Relaxed structures: amorphous Fe72P23Si5

A learned potential made each cell by melting and quenching, and DFT then relaxed it at 0 K.

A cell of the glass, with its volume free (Fe70P22Si5), relaxed in r2SCAN:
97
Lattice="10.4489 0 0 0 10.4489 0 0 0 10.4489" pbc="T T T"
Fe 4.505 2.818 0.1
Fe 3.966 7.108 0.068
P 4.934 9.03 0.244
P 3.448 4.88 0.32
Fe 2.328 0.179 0.378
Fe 8.367 5.442 0.481
P 6.348 1.226 0.606
Fe 7.162 3.294 0.63
Fe 1.88 3.3 0.724
Si 8.527 7.996 0.684
Fe 9.677 2.949 0.81
P 0.084 4.94 1.006
Fe 5.626 5.308 1.112
Fe 1.774 6.308 1.052
P 0.294 0.965 1.241
Fe 4.355 0.451 1.845
Fe 3.056 8.615 1.959
Fe 0.606 8.713 2.039
Fe 8.979 10.048 2.121
Fe 5.338 7.853 2.239
Fe 7.784 1.777 2.341
Fe 2.22 1.583 2.435
Fe 3.623 5.947 2.407
Fe 9.929 6.643 2.412
Fe 4.208 3.483 2.528
Fe 7.422 6.636 2.454
Fe 8.954 4.32 2.625
Fe 6.615 3.995 2.912
Fe 1.274 4.459 2.933
P 7.104 9.076 2.928
Fe 10.141 1.937 3.231
P 1.774 6.841 3.304
P 6.064 1.862 3.795
Si 5.473 5.804 3.808
P 3.255 9.913 3.756
Fe 9.14 8.223 4.04
P 10.318 10.276 3.985
P 2.533 2.993 4.174
Fe 3.902 7.647 4.295
Fe 7.976 0.315 4.445
Fe 4.054 1.401 4.371
Fe 1.426 8.704 4.409
P 9.969 3.809 4.544
Fe 8.144 5.545 4.543
Fe 5.472 9.887 4.538
Fe 3.004 5.198 4.728
Fe 0.242 5.942 4.731
Fe 7.859 2.926 4.76
Fe 6.672 7.713 4.788
Fe 1.69 0.836 4.954
Fe 5.022 3.648 5.193
Fe 9.937 1.751 5.755
P 8 9.08 5.992
Fe 6.066 1.536 6.131
Fe 5.104 6.194 6.158
Fe 10.163 9.747 6.229
Fe 2.641 2.797 6.349
Fe 9.353 7.262 6.271
Fe 2.51 7.14 6.431
Fe 4.525 8.678 6.423
P 2.166 9.421 6.462
Fe 9.283 4.412 6.65
P 7.307 6.087 6.575
Fe 3.811 0.617 6.753
Fe 1.34 4.979 6.798
P 8.011 2.406 6.958
P 3.613 4.777 6.999
Fe 6.554 4.087 7.225
Fe 7.99 0.258 7.418
Fe 1.334 0.874 7.465
Fe 6.759 8.09 7.53
P 0.51 3.026 7.552
Si 5.736 10.195 7.826
Fe 4.635 2.701 7.894
P 0.145 6.538 7.906
Fe 0.88 8.675 8.211
Si 4.688 7.242 8.286
P 9.901 0.1 8.444
Fe 8.398 5.994 8.515
Fe 8.842 8.409 8.597
Fe 3.277 9.164 8.64
Fe 6.665 1.872 8.839
Fe 2.474 3.742 8.822
Fe 4.628 5.082 8.92
Fe 2.278 6.382 8.868
P 2.938 1.498 8.977
Fe 8.591 3.413 9.021
Fe 0.196 4.614 9.227
P 6.685 4.756 9.447
Fe 0.551 1.841 9.533
Fe 4.715 0.488 9.722
Fe 7.119 9.613 9.816
Fe 10.367 6.951 10.132
Fe 6.494 7.163 10.066
Fe 8.598 1.082 10.237
Si 1.816 8.341 10.349
Fe 10.182 9.591 10.431

A cell of the glass, with its volume free (Fe74P24Si5), relaxed in r2SCAN:
103
Lattice="10.6422 0 0 0 10.6422 0 0 0 10.6422" pbc="T T T"
Fe 6.214 1.431 0.201
Fe 7.201 4.244 0.157
P 2.38 3.968 0.535
Fe 9.278 9.963 0.687
Fe 1.968 10.021 0.758
Fe 4.642 3.629 0.888
Si 9.433 3.92 0.912
Fe 0.635 5.523 1.043
Fe 8.666 1.749 1.284
Fe 0.672 2.753 1.312
Fe 5.325 7.826 1.304
Fe 10.107 7.788 1.404
P 0.071 0.666 1.629
P 6.478 5.757 1.581
P 1.661 7.82 1.613
Fe 7.705 8.071 1.645
Fe 4.278 1.208 1.69
P 6.005 10.068 1.657
Fe 3.116 6.153 1.892
Fe 6.823 3.261 2.249
Fe 8.756 5.734 2.193
Fe 3.701 9.522 2.515
Fe 2.039 1.206 2.632
Fe 2.539 3.657 2.789
Fe 0.746 9.486 2.897
Fe 4.954 5.119 3.043
P 4.709 2.882 3.137
Fe 8.688 10.106 3.089
Fe 10.604 3.972 3.298
Fe 0.498 6.47 3.397
P 8.093 1.813 3.501
P 9.127 7.821 3.481
Si 4.593 7.415 3.638
Fe 6.444 8.974 3.632
Fe 5.928 0.673 3.685
Fe 10.321 1.45 3.713
Fe 7.004 6.499 3.765
Si 8.202 4.329 3.938
Fe 2.332 7.978 4.044
Si 2.517 5.599 4.33
Fe 3.635 1.363 4.429
P 1.551 0.202 4.592
Fe 6.318 2.886 4.743
Fe 3.805 3.892 5.021
Fe 4.255 9.48 4.976
Fe 1.523 2.659 5.122
Fe 9.341 6.239 5.112
Fe 0.025 8.815 5.118
Fe 7.978 0.555 5.32
P 5.406 5.333 5.312
Fe 9.246 2.879 5.498
P 0.311 4.617 5.467
Fe 8.22 8.476 5.468
Fe 5.998 7.53 5.735
P 6.332 9.779 5.922
Fe 7.358 4.694 6.037
Fe 3.713 6.729 6.09
Fe 1.045 6.777 6.102
Fe 0.123 0.952 6.191
Fe 5.297 1.118 6.324
P 2.549 8.663 6.252
Fe 2.83 0.299 6.538
P 3.345 2.516 6.745
P 9.288 9.956 6.792
P 7.188 2.515 6.865
Fe 2.118 4.612 6.976
P 8.035 6.489 7.035
Fe 5.194 3.71 7.3
Fe 9.726 4.885 7.336
Fe 0.845 9.473 7.387
Fe 9.85 7.657 7.518
Fe 4.689 9.129 7.485
Fe 8.7 1.279 7.714
P 10.292 2.719 7.663
Fe 5.833 6.503 7.869
Fe 7.344 8.477 7.942
Fe 1.664 1.775 8.136
P 3.829 5.641 8.154
Fe 2.377 7.475 8.151
Fe 6.425 0.062 8.305
Fe 7.199 4.657 8.442
Si 0.608 6.027 8.553
Fe 4.292 1.303 8.671
Fe 2.856 9.877 8.831
Fe 9.354 9.763 8.942
Fe 3.361 3.569 9.097
Fe 8.778 3.196 9.338
P 0.814 10.407 9.429
P 5.63 3.192 9.519
Fe 0.657 3.798 9.486
P 5.315 8.15 9.482
P 8.122 0.828 9.784
Fe 9.308 5.666 9.892
Fe 2.441 5.776 9.903
Fe 0.699 8.05 9.915
Fe 10.355 1.529 10.003
P 8.929 7.962 10.087
Fe 7.054 6.759 10.16
Fe 4.846 5.868 10.29
Fe 7.043 9.421 10.337
Fe 4.524 10.119 10.509
Fe 2.542 1.616 10.55
Fe 3.232 7.987 10.625

A cell of the glass, with its volume free (Fe70P22Si5), relaxed in r2SCAN:
97
Lattice="10.4693 0 0 0 10.4693 0 0 0 10.4693" pbc="T T T"
Fe 10.163 2.037 0.009
Fe 0.783 8.298 0.017
Fe 6.776 0.082 0.249
Fe 4.924 6.782 0.33
Fe 4.008 0.454 0.382
Si 1.258 0.084 0.532
Fe 8.685 4.55 0.629
Fe 9.123 9.585 0.59
P 7.167 6.187 0.657
P 5.222 8.95 0.719
P 1.581 3.271 0.769
Fe 5.995 4.118 0.835
Fe 0.585 5.358 0.952
Fe 3.682 2.841 1.144
Fe 9.325 7.046 1.225
Fe 3.013 8.809 1.186
Si 5.712 1.794 1.454
Si 3.902 5.063 1.631
Fe 7.047 8.212 1.648
Fe 7.969 2.431 1.769
P 1.929 6.948 1.783
Fe 10.257 3.174 2.147
Fe 9.983 0.637 2.199
Fe 2.507 0.737 2.469
Fe 5.867 5.892 2.483
Fe 0.806 8.93 2.525
Fe 5.075 10.079 2.649
Fe 7.489 0.22 2.675
P 9.407 5.142 2.82
Si 8.983 8.822 2.926
Fe 2.186 3.907 3.028
P 6.752 3.978 3.226
P 3.915 2.359 3.303
Fe 3.467 6.484 3.491
P 5.996 7.82 3.451
P 3.065 9.077 3.468
Fe 0.599 6.457 3.583
Fe 8.07 6.798 3.551
Si 0.638 1.821 3.789
Fe 5.976 1.982 3.891
Fe 8.642 2.356 4.004
Fe 0.13 3.971 4.526
Fe 9.424 10.456 4.54
Fe 1.478 10.27 4.58
Fe 3.85 0.5 4.724
P 6.117 10.399 4.687
Fe 4.384 4.081 4.8
Fe 6.082 6.058 4.929
Fe 4.615 8.462 4.909
Fe 2.355 2.52 5.249
Fe 1.908 7.742 5.226
Fe 9.934 8.174 5.182
Fe 2.192 5.09 5.264
Fe 6.844 3.798 5.439
Fe 8.851 5.505 5.362
Fe 7.447 8.558 5.37
P 3.916 6.513 5.8
Fe 7.558 1.216 5.967
Fe 0.07 1.453 6.053
P 8.922 3.205 6.06
P 0.3 6.298 6.292
Fe 5.022 2.113 6.555
P 0.99 9.694 6.632
Fe 5.192 9.984 6.707
Fe 0.412 4.11 6.93
Fe 2.628 0.753 6.97
P 7.147 5.527 6.97
Fe 4.907 4.792 7.142
Fe 5.782 7.345 7.079
Fe 9.094 9.968 7.069
Fe 3.224 8.442 7.164
Fe 8.537 7.31 7.321
Fe 3.069 3.406 7.409
Fe 2.284 5.959 7.601
Fe 6.974 3.254 7.708
P 7.038 9.088 7.694
P 1.122 2.197 7.894
Fe 0.605 7.96 7.878
Fe 9.164 2.109 7.952
Fe 6.695 0.776 8.245
P 4.268 0.674 8.493
Fe 0.368 0.213 8.694
P 4.325 6.668 8.654
Fe 4.901 8.962 9.017
P 9.429 3.956 9.114
Fe 2.454 9.572 9.111
Fe 1.377 4.141 9.216
Fe 6.312 5.229 9.16
Fe 10.421 5.985 9.196
Fe 5.105 2.677 9.307
P 8.633 0.573 9.441
P 9.352 7.955 9.421
Fe 2.437 1.805 9.626
Fe 7.108 7.926 9.629
Fe 3.713 4.58 9.663
Fe 7.539 2.636 9.944
Fe 2.394 6.676 9.934

A cell of the glass, with its volume free (Fe74P24Si5), relaxed in r2SCAN:
103
Lattice="10.6687 0 0 0 10.6687 0 0 0 10.6687" pbc="T T T"
Fe 3.86 5.945 0.347
P 4.769 8.432 0.299
Fe 3.482 2.682 0.412
Fe 8.23 4.765 0.44
Fe 1.031 9.102 0.412
Fe 5.851 1.34 0.561
Fe 9.998 2.659 0.562
Fe 1.361 6.594 0.583
Fe 7.439 8.04 0.644
Fe 5.673 4.166 0.801
P 10.162 0.135 0.966
Fe 1.603 0.904 1.122
P 10.274 5.054 1.112
Fe 1.437 3.69 1.518
Si 3.86 0.801 1.833
Fe 5.583 6.905 1.837
Fe 9.707 8.524 1.893
Fe 5.656 9.738 1.89
Fe 8.049 10.486 1.904
Fe 3.188 9.05 2.04
Fe 7.801 2.596 2.085
P 3.587 4.434 2.113
P 7.05 4.795 2.394
Fe 8.773 6.305 2.525
P 1.282 7.941 2.521
Fe 4.948 2.778 2.695
P 6.358 1.035 2.88
Fe 10.503 1.239 2.949
Fe 0.544 5.896 2.882
Fe 9.931 3.653 2.999
Fe 3.371 6.561 3.074
Fe 2.527 2.275 3.236
Fe 7.444 8.281 3.193
P 1.931 0.098 3.341
Si 5.02 8.362 3.762
P 9.076 9.905 3.846
Fe 4.211 0.1 4.01
Fe 6.318 6.168 4.026
Si 1.482 4.18 4.157
Fe 10.329 8.002 4.207
Fe 8.504 1.55 4.346
Fe 8.033 4.167 4.446
Fe 2.482 8.757 4.435
Fe 3.902 4.331 4.476
Fe 6.609 10.209 4.575
Fe 6.13 2.251 4.797
P 8.395 6.713 4.754
P 3.944 2.122 4.963
Fe 10.129 5.304 4.968
Fe 1.787 6.441 4.958
Fe 0.272 10.411 5.043
Fe 0.055 2.542 5.109
P 5.954 4.486 5.431
Fe 4.39 6.682 5.418
Fe 6.755 8.016 5.688
Fe 4.42 9.259 5.876
P 0.787 8.224 6.128
Fe 8.554 9.75 6.102
Fe 2.349 2.901 6.214
P 7.164 1.046 6.35
P 9.459 3.807 6.531
Si 2.976 5.071 6.536
Fe 9.415 7.309 6.636
Fe 4.647 0.881 6.696
P 0.96 1.153 6.703
Fe 2.234 9.952 6.71
Fe 9.363 1.41 6.917
Fe 7.323 3.348 6.854
Fe 0.666 5.347 7.143
Fe 6.774 5.961 7.135
Fe 2.743 7.464 7.106
Fe 4.754 3.359 7.251
P 5.208 7.71 7.321
Fe 6.344 9.82 7.458
Fe 10.517 9.741 7.653
Fe 0.486 2.966 7.937
Fe 9.133 5.427 8.19
Fe 2.677 1.294 8.313
Fe 4.256 5.859 8.327
Fe 8.102 8.159 8.386
Fe 4.096 9.446 8.366
Si 8.426 10.562 8.45
Fe 6.839 1.596 8.562
Fe 0.389 7.578 8.64
Fe 2.65 3.847 8.68
Fe 8.997 3.012 8.926
Fe 6.649 4.366 8.945
P 2.053 6.011 9.045
P 1.83 9.77 9.034
P 4.868 0.841 9.078
Fe 0.031 0.777 9.382
Fe 5.814 7.473 9.363
P 4.596 4.064 9.587
P 7.587 6.265 9.634
Fe 0.308 4.703 9.683
Fe 2.897 7.906 9.814
Fe 6.523 9.92 10.047
P 1.416 2.543 10.073
Fe 9.246 9.294 10.216
Fe 8.393 0.982 10.515
P 7.314 2.882 10.456
Fe 9.636 6.914 10.486
Fe 3.636 10.377 10.554
